Relaxed structures from a DFT study of these cases:
- RuO4 adsorbed on a full inhibitor layer of butanal (bound by butanal → C4H7O* + ½ H2; 5.6 per nm²) on bare TiN(100)
- the reaction RuO4 → RuO3* + O* at a full inhibitor layer of butanal (bound by butanal → C4H7O* + ½ H2; 5.6 per nm²) on bare TiN(100)
- RuO4 adsorbed on a full inhibitor layer of butanal (bound by butanal → C4H7O* + ½ H2; 5.6 per nm²), less one molecule per cell, on bare TiN(100)
- the reaction RuO4 → RuO3* + O* at a full inhibitor layer of butanal (bound by butanal → C4H7O* + ½ H2; 5.6 per nm²), less one molecule per cell, on bare TiN(100)

They can include metastable forms and reference structures, such as a clean host or a free molecule. Learned potentials proposed many of the starting structures, and made any amorphous part.

A slab (C36H63N80O9Ti80), relaxed in r2SCAN+rVV10 with the first 80 atoms held:
268
Lattice="13.3585 0 0 0 13.3585 0 0 0 27.5" pbc="T T F"
N 0 0 6
N 6.679 0 6
Ti 4.676 0.668 6
Ti 11.355 0.668 6
N 2.672 1.336 6
N 9.351 1.336 6
Ti 0.668 2.004 6
Ti 7.347 2.004 6
N 5.343 2.672 6
N 12.023 2.672 6
Ti 3.34 3.34 6
Ti 10.019 3.34 6
N 1.336 4.008 6
N 8.015 4.008 6
Ti 6.011 4.676 6
Ti 12.691 4.676 6
N 4.008 5.343 6
N 10.687 5.343 6
Ti 2.004 6.011 6
Ti 8.683 6.011 6
N 0 6.679 6
N 6.679 6.679 6
Ti 4.676 7.347 6
Ti 11.355 7.347 6
N 2.672 8.015 6
N 9.351 8.015 6
Ti 0.668 8.683 6
Ti 7.347 8.683 6
N 5.343 9.351 6
N 12.023 9.351 6
Ti 3.34 10.019 6
Ti 10.019 10.019 6
N 1.336 10.687 6
N 8.015 10.687 6
Ti 6.011 11.355 6
Ti 12.691 11.355 6
N 4.008 12.023 6
N 10.687 12.023 6
Ti 2.004 12.691 6
Ti 8.683 12.691 6
Ti 0 0 8.112
Ti 6.679 0 8.112
N 4.676 0.668 8.112
N 11.355 0.668 8.112
Ti 2.672 1.336 8.112
Ti 9.351 1.336 8.112
N 0.668 2.004 8.112
N 7.347 2.004 8.112
Ti 5.343 2.672 8.112
Ti 12.023 2.672 8.112
N 3.34 3.34 8.112
N 10.019 3.34 8.112
Ti 1.336 4.008 8.112
Ti 8.015 4.008 8.112
N 6.011 4.676 8.112
N 12.691 4.676 8.112
Ti 4.008 5.343 8.112
Ti 10.687 5.343 8.112
N 2.004 6.011 8.112
N 8.683 6.011 8.112
Ti 0 6.679 8.112
Ti 6.679 6.679 8.112
N 4.676 7.347 8.112
N 11.355 7.347 8.112
Ti 2.672 8.015 8.112
Ti 9.351 8.015 8.112
N 0.668 8.683 8.112
N 7.347 8.683 8.112
Ti 5.343 9.351 8.112
Ti 12.023 9.351 8.112
N 3.34 10.019 8.112
N 10.019 10.019 8.112
Ti 1.336 10.687 8.112
Ti 8.015 10.687 8.112
N 6.011 11.355 8.112
N 12.691 11.355 8.112
Ti 4.008 12.023 8.112
Ti 10.687 12.023 8.112
N 2.004 12.691 8.112
N 8.683 12.691 8.112
Ti 4.671 0.647 10.218
Ti 11.364 0.667 10.225
N 2.674 1.336 10.224
N 9.352 1.333 10.249
Ti 0.661 1.968 10.212
Ti 7.352 2.025 10.216
N 5.344 2.665 10.242
N 12.02 2.675 10.229
Ti 3.362 3.356 10.195
Ti 10.003 3.353 10.216
N 1.329 4.006 10.232
Ti 6.015 4.674 10.243
Ti 12.66 4.694 10.209
Ti 2.035 6.024 10.232
Ti 8.706 6.002 10.234
N 0.002 6.682 10.241
Ti 4.675 7.344 10.234
Ti 11.338 7.361 10.23
Ti 0.649 8.687 10.227
Ti 7.352 8.705 10.242
Ti 3.368 10.02 10.226
Ti 10.028 10 10.231
N 1.338 10.681 10.236
Ti 6.005 11.33 10.219
Ti 12.684 11.365 10.227
N 10.683 12.02 10.239
Ti 1.998 12.683 10.217
Ti 8.678 12.672 10.223
N 6.68 13.355 10.235
N 8.011 4.012 10.271
N 4.017 5.345 10.264
N 10.689 5.35 10.266
N 6.69 6.682 10.272
N 2.67 8.022 10.25
N 9.344 8.014 10.276
N 5.348 9.341 10.278
N 12.023 9.355 10.271
N 8.018 10.687 10.272
N 4.007 12.022 10.261
N -0.001 13.353 10.264
Ti 6.672 0.003 12.208
Ti 2.67 1.329 12.2
Ti 12.037 2.668 12.208
Ti 1.344 4.017 12.205
Ti 0.009 6.682 12.227
Ti 1.327 10.694 12.215
Ti 10.694 12.042 12.225
N 4.673 0.674 12.321
N 11.348 0.678 12.341
Ti 9.339 1.335 12.307
N 0.674 2.014 12.336
N 7.325 1.979 12.297
Ti 5.331 2.672 12.297
N 3.311 3.315 12.252
N 10.048 3.339 12.276
N 6.037 4.67 12.341
N 12.716 4.667 12.322
N 8.682 5.985 12.296
Ti 6.678 6.664 12.306
N 4.682 7.315 12.305
N 11.367 7.351 12.324
Ti 2.678 7.992 12.32
N 0.676 8.687 12.344
N 7.325 8.7 12.303
N 3.321 10.041 12.265
N 10.03 10.035 12.319
N 6.005 11.364 12.316
N 12.697 11.373 12.329
N 2.001 12.693 12.308
N 8.685 12.708 12.322
Ti 3.991 5.324 12.438
N 1.996 6.002 12.373
Ti 8.018 3.991 12.454
Ti 10.698 5.33 12.541
Ti 9.377 8.022 12.471
Ti 5.339 9.357 12.475
Ti 8.01 10.707 12.543
Ti 4.002 12.043 12.54
Ti 0.001 0.011 12.553
Ti 12.038 9.357 12.574
O 4.061 4.901 14.337
O 9.104 7.937 14.318
O 0.053 0.157 14.41
O 8.22 3.588 14.364
O 10.797 5.34 14.367
O 4.914 9.215 14.353
O 12.008 9.42 14.408
O 7.944 10.816 14.379
O 3.929 12.094 14.371
C 9.121 2.706 14.734
C 3.663 9.034 14.729
H 7.955 0.942 14.773
C 8.957 1.355 14.848
H 3.516 2.325 14.808
C 4.867 3.948 14.768
H 3.575 6.926 14.755
C 3.007 7.844 14.837
H 0.657 2.063 14.86
C 4.552 2.638 14.943
H 0.98 7.119 14.895
C 7.939 7.796 14.936
H 10.111 3.125 14.954
H 5.886 4.256 15.017
H 3.114 9.948 14.968
H 7.832 5.688 15.063
H 9.937 12.832 15.11
C 7.326 6.633 15.249
H 7.457 8.732 15.214
H 5.465 0.728 15.298
H 11.005 0.861 15.257
C 0.308 1.122 15.296
H 10.453 10.432 15.285
H 6.515 11.945 15.336
H 11.282 7.035 15.412
C 10.004 0.496 15.502
C 11.12 5.959 15.502
C 1.661 7.745 15.493
H 1.19 8.733 15.541
C 11.379 9.887 15.487
C 7.343 11.245 15.487
C 3.35 12.36 15.54
H 2.545 13.1 15.513
C 5.455 1.737 15.728
H 6.473 2.131 15.678
H 5.265 6.201 15.708
C 6.139 6.659 16.169
H 0.267 3.843 16.38
H 5.864 7.701 16.358
H 1.919 3.224 16.534
C 0.162 0.989 16.62
H 4.493 11.009 16.636
H 11.019 4.263 16.728
C 11.218 5.332 16.682
C 11.81 9.677 16.738
C 7.69 10.821 16.71
C 3.703 11.755 16.681
H 2.259 6.142 16.817
H 8.482 10.08 16.782
C 1.775 7.119 16.883
H 12.722 9.1 16.878
H 13.166 0.029 16.992
C 9.835 0.458 17.022
C 0.976 3.372 17.067
C 5.015 1.657 17.192
H 8.842 0.092 17.293
H 3.982 1.312 17.273
H 6.757 4.914 17.314
H 0.793 6.978 17.337
H 9.953 1.461 17.439
C 6.431 5.944 17.489
H 2.379 7.749 17.539
H 10.578 13.162 17.484
C 0.44 2.061 17.625
H 5.081 2.643 17.658
H 11.786 7.078 17.741
H 10.304 10.853 17.667
H 5.645 0.964 17.755
H 6.272 12.008 17.757
H 1.163 4.081 17.875
H 1.602 10.391 17.866
H 2.299 12.801 17.879
C 11.521 6.04 17.96
H 7.227 6.449 18.04
C 11.098 10.161 17.959
C 7.025 11.245 17.975
C 3.042 12.006 17.992
H 5.541 5.913 18.122
H 5.626 9.585 18.089
H 12.878 2.255 18.194
H 1.146 1.672 18.372
H 12.395 5.585 18.442
H 9.486 6.531 18.506
H 10.6 9.316 18.457
C 2.379 10.745 18.548
H 12.539 11.688 18.52
H 7.76 11.713 18.643
H 3.111 9.943 18.667
C 6.386 10.063 18.71
H 3.781 12.368 18.719
C 10.343 6.01 18.937
H 7.137 9.305 18.946
C 12.03 10.831 18.967
H 10.034 4.984 19.15
H 12.8 10.136 19.306
H 1.921 10.932 19.521
H 5.92 10.38 19.645
H 11.481 11.18 19.843
H 10.601 6.489 19.884

A slab (C36H63N80O13RuTi80), relaxed in r2SCAN+rVV10 with the first 80 atoms held:
273
Lattice="13.3585 0 0 0 13.3585 0 0 0 27.5" pbc="T T F"
N 0 0 6
N 6.679 0 6
Ti 4.676 0.668 6
Ti 11.355 0.668 6
N 2.672 1.336 6
N 9.351 1.336 6
Ti 0.668 2.004 6
Ti 7.347 2.004 6
N 5.343 2.672 6
N 12.023 2.672 6
Ti 3.34 3.34 6
Ti 10.019 3.34 6
N 1.336 4.008 6
N 8.015 4.008 6
Ti 6.011 4.676 6
Ti 12.691 4.676 6
N 4.008 5.343 6
N 10.687 5.343 6
Ti 2.004 6.011 6
Ti 8.683 6.011 6
N 0 6.679 6
N 6.679 6.679 6
Ti 4.676 7.347 6
Ti 11.355 7.347 6
N 2.672 8.015 6
N 9.351 8.015 6
Ti 0.668 8.683 6
Ti 7.347 8.683 6
N 5.343 9.351 6
N 12.023 9.351 6
Ti 3.34 10.019 6
Ti 10.019 10.019 6
N 1.336 10.687 6
N 8.015 10.687 6
Ti 6.011 11.355 6
Ti 12.691 11.355 6
N 4.008 12.023 6
N 10.687 12.023 6
Ti 2.004 12.691 6
Ti 8.683 12.691 6
Ti 0 0 8.112
Ti 6.679 0 8.112
N 4.676 0.668 8.112
N 11.355 0.668 8.112
Ti 2.672 1.336 8.112
Ti 9.351 1.336 8.112
N 0.668 2.004 8.112
N 7.347 2.004 8.112
Ti 5.343 2.672 8.112
Ti 12.023 2.672 8.112
N 3.34 3.34 8.112
N 10.019 3.34 8.112
Ti 1.336 4.008 8.112
Ti 8.015 4.008 8.112
N 6.011 4.676 8.112
N 12.691 4.676 8.112
Ti 4.008 5.343 8.112
Ti 10.687 5.343 8.112
N 2.004 6.011 8.112
N 8.683 6.011 8.112
Ti 0 6.679 8.112
Ti 6.679 6.679 8.112
N 4.676 7.347 8.112
N 11.355 7.347 8.112
Ti 2.672 8.015 8.112
Ti 9.351 8.015 8.112
N 0.668 8.683 8.112
N 7.347 8.683 8.112
Ti 5.343 9.351 8.112
Ti 12.023 9.351 8.112
N 3.34 10.019 8.112
N 10.019 10.019 8.112
Ti 1.336 10.687 8.112
Ti 8.015 10.687 8.112
N 6.011 11.355 8.112
N 12.691 11.355 8.112
Ti 4.008 12.023 8.112
Ti 10.687 12.023 8.112
N 2.004 12.691 8.112
N 8.683 12.691 8.112
N 6.681 0.001 10.23
Ti 4.678 0.649 10.219
Ti 11.386 0.7 10.22
N 2.664 1.342 10.237
N 9.352 1.33 10.247
Ti 0.63 2.012 10.233
Ti 7.352 2.034 10.208
N 5.33 2.669 10.249
N 12.023 2.675 10.217
Ti 10.04 3.331 10.228
Ti 3.318 3.371 10.212
Ti 6.012 4.666 10.229
Ti 1.991 6.003 10.233
Ti 8.69 6.002 10.224
Ti 4.667 7.34 10.229
Ti 11.369 7.357 10.236
Ti 0.65 8.66 10.224
Ti 7.358 8.71 10.226
Ti 3.371 10.035 10.219
Ti 10.024 9.988 10.216
N 1.339 10.676 10.239
Ti 6.007 11.336 10.215
Ti 12.685 11.355 10.22
N 10.686 12.026 10.244
Ti 1.994 12.692 10.215
Ti 8.677 12.673 10.221
N 0.002 -0.001 10.259
N 1.329 4.008 10.251
N 8.019 4.01 10.266
Ti 12.703 4.666 10.266
N 4.006 5.348 10.267
N 10.696 5.346 10.266
N 0.001 6.675 10.261
N 6.684 6.684 10.256
N 2.669 8.019 10.274
N 9.352 8.008 10.27
N 5.349 9.342 10.263
N 12.025 9.352 10.268
N 8.021 10.689 10.265
N 4.008 12.026 10.259
Ti 6.67 0.005 12.203
Ti 2.679 1.32 12.205
Ti 1.335 10.702 12.211
Ti 10.687 12.031 12.218
N 11.335 0.637 12.31
N 4.675 0.68 12.328
Ti 9.332 1.338 12.3
N 0.695 1.971 12.301
N 7.317 1.985 12.278
Ti 5.334 2.679 12.299
N 3.311 3.321 12.268
N 10.014 3.334 12.265
N 6.035 4.674 12.309
N 12.693 4.673 12.259
N 2.04 6.026 12.301
N 8.673 5.985 12.298
Ti 6.688 6.662 12.271
N 4.676 7.327 12.3
N 11.351 7.361 12.294
Ti 2.691 8.033 12.334
N 0.684 8.702 12.334
N 7.339 8.694 12.291
N 3.332 10.042 12.281
N 10.024 10.035 12.308
N 6.015 11.37 12.298
N 12.695 11.363 12.298
N 2.012 12.689 12.306
N 8.685 12.704 12.314
Ti 10.658 5.333 12.39
Ti 5.372 9.355 12.439
Ti 8.003 3.989 12.478
Ti 3.99 5.357 12.452
Ti 9.373 8.028 12.484
Ti 8.019 10.71 12.544
Ti 4.008 12.044 12.548
Ti 1.333 3.987 12.616
Ti 0.014 6.68 12.592
Ti 12.034 9.363 12.565
Ti 0.009 13.338 12.579
Ti 12.022 2.651 12.74
O 4.15 5.029 14.321
O 10.752 5.29 14.335
O 0.086 6.452 14.324
O 9.136 7.923 14.319
O 5.111 9.206 14.312
O 12.008 2.64 14.381
O 8.158 3.584 14.355
O 1.134 4.066 14.375
O 11.979 9.43 14.385
O 7.945 10.816 14.373
O 3.968 12.131 14.382
O 0.051 13.312 14.387
H 7.848 0.935 14.71
C 9.048 2.678 14.737
C 8.855 1.329 14.816
C 4.935 4.066 14.774
C 3.897 9.161 14.816
H 3.552 2.479 14.868
C 4.596 2.769 14.979
H 10.037 3.07 14.97
H 5.958 4.366 15.011
H 3.467 7.072 14.959
C 7.992 7.803 14.992
C 3.095 8.09 15.052
H 3.49 10.135 15.083
H 9.753 12.77 15.072
H 10.882 0.77 15.214
H 7.893 5.699 15.178
H 7.518 8.747 15.245
H 6.548 11.977 15.339
H 5.49 0.862 15.403
C 11.207 5.746 15.422
C 7.406 6.652 15.375
H 10.5 10.414 15.407
C 9.875 0.43 15.463
H 0.551 1.577 15.518
C 11.385 9.782 15.524
C 7.365 11.264 15.487
H 2.737 13.345 15.496
C 0.2 0.548 15.576
H 11.207 6.836 15.554
C 3.476 12.542 15.553
H 6.534 2.262 15.66
Ru 0.38 5.17 15.736
H 1.088 7.724 15.749
C 5.514 1.892 15.774
H 5.351 6.245 15.902
H 1.599 9.391 15.854
C 1.941 8.356 15.983
C 6.247 6.698 16.329
H 11.468 3.877 16.427
C 11.707 4.938 16.478
H 5.988 7.744 16.519
C 11.806 9.381 16.73
C 7.725 10.851 16.709
H 4.551 11.199 16.733
C 3.829 12.011 16.731
H 12.873 12.276 16.669
C 13.255 13.294 16.725
H 12.686 8.744 16.778
H 8.51 10.102 16.779
C 9.708 0.399 16.983
O 1.351 5.302 17.076
H 8.675 0.178 17.26
C 5.143 1.907 17.257
H 9.974 1.371 17.408
H 4.104 1.612 17.405
C 2.395 8.142 17.428
H 10.351 12.998 17.434
H 0.037 2.658 17.457
H 6.866 4.951 17.465
H 1.635 1.956 17.631
C 6.585 5.993 17.643
H 2.773 7.129 17.567
H 5.264 2.913 17.664
H 3.195 8.842 17.673
H 5.774 1.222 17.828
C 11.62 5.606 17.848
H 12.044 6.616 17.795
H 10.367 10.502 17.821
H 6.384 12.114 17.769
H 2.616 13.32 17.866
H 10.548 5.75 18.045
C 11.135 9.747 18.013
C 7.097 11.311 17.979
C 3.283 12.473 18.04
C 0.006 0.578 18.068
C 0.628 1.965 18.058
H 7.428 6.48 18.14
H 1.576 8.293 18.137
H 5.609 9.729 18.127
H 1.714 10.985 18.223
H 5.732 6 18.325
H 10.609 8.87 18.417
H 12.362 0.634 18.516
H 7.865 11.743 18.633
C 6.406 10.169 18.73
H 12.606 11.172 18.742
H 4.102 12.848 18.667
H 0.57 13.279 18.739
C 2.542 11.383 18.812
H 13.313 4.767 18.905
C 12.231 4.843 19.008
H 7.118 9.371 18.957
H 0.697 2.373 19.067
H 11.824 3.831 19.071
C 12.11 10.258 19.073
H 3.207 10.553 19.056
H 12.888 9.518 19.277
H 5.975 10.516 19.671
H 2.141 11.774 19.75
H 12.011 5.351 19.949
H 11.596 10.472 20.011
